Relaxed structures: Pm-3m VTc(110) on Pna21 ZnCl2(010)

6 cells of VTc(110) on 2 of ZnCl2(010), with [001] along [001]; the film is strained by +0.8% and −0.1% in the plane and −0.1% along its normal. The learned potential PET-MAD placed the film on the substrate, for up to three pairs of terminations. DFT then relaxed up to 6 Å on each side of the interface, with the rest of the substrate held and the rest of the film rigid, and the same atoms of each slab alone.

The interface (40 Cl, 36 Tc, 36 V and 20 Zn atoms), relaxed in r2SCAN+rVV10:
132
Lattice="6.0558 0 0 0 12.7346 0 0 0 43.2" pbc="T T F"
Cl 0.786 3.21 6.572
Cl 0.786 9.578 6.572
Cl 3.706 5.823 7.095
Cl 3.706 12.19 7.095
Zn 2.578 3.917 7.412
Zn 2.578 10.285 7.412
Zn 3.042 0.617 8.949
Cl 3.825 2.721 8.88
Zn 3.042 6.984 8.949
Cl 3.825 9.088 8.88
Cl 0.764 0.401 8.955
Cl 0.764 6.768 8.955
Cl 3.786 5.943 10.841
Cl 3.786 12.31 10.841
Cl 0.75 3.685 10.899
Zn 0.004 5.832 10.876
Cl 0.75 10.053 10.899
Zn 0.004 12.199 10.876
Cl 0.754 0.51 12.752
Zn 6.044 2.644 12.772
Cl 3.771 2.719 12.758
Cl 0.754 6.878 12.752
Zn 6.044 9.011 12.772
Cl 3.771 9.087 12.758
Cl 0.743 3.648 14.664
Zn 3.016 3.723 14.651
Cl 3.781 5.857 14.671
Cl 0.743 10.015 14.664
Zn 3.016 10.09 14.651
Cl 3.781 12.224 14.671
Cl 0.743 0.464 16.524
Zn 3.016 0.539 16.537
Cl 3.781 2.673 16.517
Cl 0.743 6.832 16.524
Zn 3.016 6.907 16.537
Cl 3.781 9.041 16.517
Cl 0.754 3.694 18.436
Zn 6.044 5.828 18.416
Cl 3.771 5.903 18.429
Cl 0.754 10.061 18.436
Zn 6.044 12.195 18.416
Cl 3.771 12.27 18.429
Cl 3.754 2.717 20.24
Cl 0.787 0.525 20.261
Zn 6.026 2.64 20.293
Cl 0.661 6.896 20.305
Cl 3.742 9.114 20.284
Zn 6.012 9.051 20.315
Zn 2.946 3.805 22.043
Cl 3.876 12.355 22.018
Cl 3.471 5.998 22.067
Zn 2.985 10.28 22.085
Cl 0.687 3.611 22.213
Cl 0.732 10.079 22.201
Cl 3.84 2.936 23.984
Cl 3.839 9.249 23.964
Zn 4.434 12.368 24.223
Cl 1.411 0.607 24.348
Zn 3.012 6.163 24.285
Cl 6.033 6.707 24.374
V 4.446 10.449 26.132
V 1.387 2.012 26.247
V 4.477 1.951 26.248
Tc 3.01 4.123 26.168
V 1.436 6.172 26.247
Tc 2.99 8.3 26.217
Tc 2.852 12.526 26.24
Tc 6.007 12.527 26.19
Tc 6.01 4.015 26.303
V 4.557 6.188 26.301
Tc 6.027 8.368 26.285
V 1.397 10.373 26.259
Tc 5.975 1.934 28.284
Tc 2.951 1.96 28.269
V 1.432 4.082 28.281
V 4.461 4.069 28.299
Tc 2.954 6.193 28.31
Tc 5.983 6.205 28.342
V 1.429 8.314 28.292
V 4.455 8.337 28.285
Tc 2.95 10.433 28.285
Tc 5.968 10.452 28.283
V 4.455 12.542 28.294
V 1.436 12.565 28.33
V 1.428 1.96 30.42
V 4.454 1.957 30.424
Tc 2.951 4.072 30.417
Tc 5.977 4.065 30.41
V 1.438 6.194 30.427
V 4.462 6.203 30.425
Tc 2.95 8.323 30.415
Tc 5.979 8.331 30.41
V 1.428 10.435 30.423
V 4.455 10.441 30.425
Tc 2.943 12.569 30.405
Tc 5.969 12.564 30.409
Tc 2.945 1.953 32.537
Tc 5.973 1.953 32.537
V 1.429 4.075 32.529
V 4.457 4.075 32.529
Tc 2.945 6.197 32.537
Tc 5.973 6.197 32.537
V 1.429 8.32 32.529
V 4.457 8.32 32.529
Tc 2.945 10.442 32.537
Tc 5.973 10.442 32.537
V 1.429 12.565 32.529
V 4.457 12.565 32.529
V 1.433 1.951 34.649
V 4.461 1.951 34.649
Tc 2.945 4.073 34.623
Tc 5.973 4.073 34.623
V 1.433 6.196 34.649
V 4.461 6.196 34.649
Tc 2.945 8.318 34.623
Tc 5.973 8.318 34.623
V 1.433 10.441 34.649
V 4.461 10.441 34.649
Tc 2.945 12.563 34.623
Tc 5.973 12.563 34.623
Tc 2.952 1.95 36.644
Tc 5.98 1.95 36.644
Tc 2.952 6.195 36.644
Tc 5.98 6.195 36.644
Tc 2.952 10.44 36.644
Tc 5.98 10.44 36.644
V 1.437 4.074 36.668
V 4.465 4.074 36.668
V 1.437 8.318 36.668
V 4.465 8.318 36.668
V 1.437 12.563 36.668
V 4.465 12.563 36.668

The strained slab of Pm-3m VTc(110) alone (36 Tc and 36 V atoms), relaxed in r2SCAN+rVV10:
72
Lattice="6.0558 0 0 0 12.7346 0 0 0 24" pbc="T T F"
V 1.411 1.977 6.79
V 4.439 1.977 6.79
Tc 2.926 4.1 6.79
Tc 5.953 4.1 6.789
V 1.411 6.221 6.79
V 4.438 6.222 6.79
Tc 2.926 8.345 6.79
Tc 5.954 8.345 6.79
V 1.411 10.467 6.789
V 4.439 10.466 6.789
Tc 2.926 12.589 6.79
Tc 5.954 12.589 6.79
Tc 2.924 1.977 8.813
Tc 5.952 1.977 8.813
V 1.409 4.1 8.793
V 4.437 4.1 8.793
Tc 2.924 6.222 8.813
Tc 5.952 6.222 8.813
V 1.409 8.345 8.793
V 4.437 8.344 8.793
Tc 2.924 10.467 8.813
Tc 5.952 10.467 8.813
V 1.409 12.589 8.793
V 4.437 12.589 8.793
V 1.41 1.977 10.934
V 4.438 1.977 10.934
Tc 2.923 4.1 10.924
Tc 5.951 4.1 10.924
V 1.409 6.222 10.934
V 4.437 6.222 10.934
Tc 2.923 8.345 10.924
Tc 5.951 8.345 10.924
V 1.409 10.467 10.934
V 4.438 10.467 10.934
Tc 2.924 12.589 10.924
Tc 5.951 12.589 10.924
V 1.408 4.1 13.043
V 4.436 4.1 13.043
V 1.408 8.345 13.043
V 4.436 8.345 13.043
V 1.408 12.589 13.043
V 4.436 12.589 13.043
Tc 2.924 1.977 13.05
Tc 5.952 1.977 13.05
Tc 2.924 6.222 13.05
Tc 5.952 6.222 13.05
Tc 2.924 10.467 13.05
Tc 5.952 10.467 13.05
Tc 2.923 4.098 15.137
Tc 5.951 4.098 15.137
Tc 2.923 8.343 15.137
Tc 5.951 8.343 15.137
Tc 2.923 12.588 15.137
Tc 5.951 12.588 15.137
V 1.412 1.976 15.163
V 4.44 1.976 15.163
V 1.412 6.221 15.163
V 4.44 6.221 15.163
V 1.412 10.466 15.163
V 4.44 10.466 15.163
Tc 2.931 1.975 17.158
Tc 5.959 1.975 17.158
V 1.416 4.098 17.182
V 4.443 4.098 17.182
Tc 2.931 6.22 17.158
Tc 5.959 6.22 17.158
V 1.416 8.343 17.182
V 4.443 8.343 17.182
Tc 2.931 10.464 17.158
Tc 5.959 10.464 17.158
V 1.416 12.588 17.182
V 4.443 12.588 17.182

The interface (40 Cl, 36 Tc, 36 V and 20 Zn atoms), relaxed in r2SCAN+rVV10:
132
Lattice="6.0558 0 0 0 12.7346 0 0 0 43.2" pbc="T T F"
Cl 3.925 2.832 6.715
Cl 3.925 9.199 6.715
Cl 0.866 0.463 6.955
Cl 0.866 6.831 6.955
Zn 2.947 1.141 7.482
Zn 2.947 7.508 7.482
Zn 0.008 5.844 8.817
Cl 3.795 5.902 8.822
Zn 0.008 12.212 8.817
Cl 3.795 12.269 8.822
Cl 0.779 3.71 8.913
Cl 0.779 10.078 8.913
Cl 0.765 0.525 10.705
Cl 0.765 6.892 10.705
Zn 0.001 2.659 10.768
Cl 3.779 2.723 10.764
Zn 0.001 9.026 10.768
Cl 3.779 9.091 10.764
Cl 0.743 3.648 12.672
Zn 3.016 3.723 12.659
Cl 3.781 5.857 12.679
Cl 0.743 10.015 12.672
Zn 3.016 10.09 12.659
Cl 3.781 12.224 12.679
Cl 0.743 0.464 14.532
Zn 3.016 0.539 14.546
Cl 3.781 2.673 14.525
Cl 0.743 6.832 14.532
Zn 3.016 6.907 14.546
Cl 3.781 9.041 14.525
Cl 0.754 3.694 16.445
Zn 6.044 5.828 16.424
Cl 3.771 5.903 16.438
Cl 0.754 10.061 16.445
Zn 6.044 12.195 16.424
Cl 3.771 12.27 16.438
Cl 0.754 0.51 18.29
Zn 6.044 2.644 18.311
Cl 3.771 2.719 18.297
Cl 0.754 6.878 18.29
Zn 6.044 9.011 18.311
Cl 3.771 9.087 18.297
Cl 0.727 3.66 20.2
Zn 3.002 3.773 20.162
Cl 3.609 5.942 20.208
Cl 0.74 10.071 20.169
Zn 3.009 10.069 20.189
Cl 3.911 12.162 20.204
Cl 0.842 0.417 21.921
Zn 3.086 0.597 21.928
Cl 0.428 6.922 21.917
Cl 3.816 2.728 22.032
Zn 2.657 6.948 22.048
Cl 3.637 9.018 22.103
Cl 3.547 5.717 23.792
Zn 5.769 7.398 24.06
Cl 0.925 10.002 24.081
Cl 3.871 12.61 24.055
Zn 0.784 0.778 24.151
Cl 0.727 4.131 24.153
V 2.395 4.905 25.938
Tc 3.903 7.052 26.023
V 2.361 9.091 25.988
V 5.415 9.139 26.023
V 2.426 0.618 26.11
Tc 0.868 2.622 26.052
V 5.447 4.866 26.064
Tc 3.883 11.147 26.15
Tc 0.862 11.291 26.131
V 5.36 0.603 26.182
Tc 3.902 2.789 26.178
Tc 0.917 6.996 26.235
V 2.394 2.765 28.12
Tc 0.87 4.831 28.124
Tc 3.9 4.889 28.139
V 5.421 6.993 28.144
Tc 3.91 9.081 28.15
V 2.389 11.202 28.148
Tc 0.867 0.617 28.181
Tc 3.895 0.601 28.2
V 5.409 2.757 28.15
V 2.419 6.973 28.169
Tc 0.882 9.124 28.159
V 5.416 11.2 28.172
V 2.388 0.619 30.278
V 5.419 0.613 30.285
Tc 0.875 2.74 30.275
Tc 3.903 2.745 30.265
V 2.393 4.852 30.27
V 5.419 4.858 30.268
Tc 0.879 6.97 30.263
Tc 3.909 6.979 30.275
V 2.39 9.101 30.273
V 5.416 9.098 30.278
Tc 0.874 11.224 30.283
Tc 3.902 11.218 30.277
Tc 0.878 0.612 32.392
Tc 3.906 0.612 32.392
V 2.39 2.735 32.385
V 5.418 2.735 32.385
Tc 0.878 4.857 32.392
Tc 3.906 4.857 32.392
V 2.39 6.98 32.385
V 5.418 6.98 32.385
Tc 0.878 9.102 32.392
Tc 3.906 9.102 32.392
V 2.39 11.225 32.385
V 5.418 11.225 32.385
V 2.394 0.611 34.505
V 5.422 0.611 34.505
Tc 0.877 2.733 34.479
Tc 3.905 2.733 34.479
V 2.394 4.856 34.505
V 5.422 4.856 34.505
Tc 0.877 6.978 34.479
Tc 3.905 6.978 34.479
V 2.394 9.101 34.505
V 5.422 9.101 34.505
Tc 0.877 11.223 34.479
Tc 3.905 11.223 34.479
Tc 0.885 0.61 36.5
Tc 3.913 0.61 36.5
V 2.397 2.733 36.524
V 5.425 2.733 36.524
Tc 0.885 4.855 36.5
Tc 3.913 4.855 36.5
V 2.397 6.978 36.524
V 5.425 6.978 36.524
Tc 0.885 9.1 36.5
Tc 3.913 9.1 36.5
V 2.397 11.223 36.524
V 5.425 11.223 36.524
